Relaxed structures from a DFT study of gaseous BMeBr; name: bromo(methyl)boron

They can include metastable forms and fragments. An ion may have rearranged or come apart. Learned potentials proposed many of the starting structures.

The neutral form of BMeBr (1 B, 1 Br, 1 C and 3 H atoms, doublet), relaxed in ωB97X-D3(BJ):
6
pbc="F F F"
B -0.302 -0.229 1.012
C 0.233 -0.28 -0.443
H -0.472 0.192 -1.137
H 1.154 0.318 -0.472
H 0.471 -1.286 -0.79
Br -1.084 1.285 1.831

The cation of BMeBr (1 B, 1 Br, 1 C and 3 H atoms, charge +1, singlet), relaxed in ωB97X-D3(BJ):
6
pbc="F F F"
B -0.372 0.268 0.757
C 0.253 -0.182 -0.513
H -0.367 0.124 -1.365
H 1.25 0.263 -0.62
H 0.349 -1.276 -0.517
Br -1.114 0.804 2.259

The anion of BMeBr (1 B, 1 Br, 1 C and 3 H atoms, charge -1, singlet), relaxed in ωB97X-D3(BJ):
6
pbc="F F F"
B -0.318 -0.563 1.064
C 0.215 -0.276 -0.42
H -0.584 0.168 -1.033
H 1.038 0.454 -0.394
H 0.569 -1.191 -0.908
Br -0.92 1.407 1.692
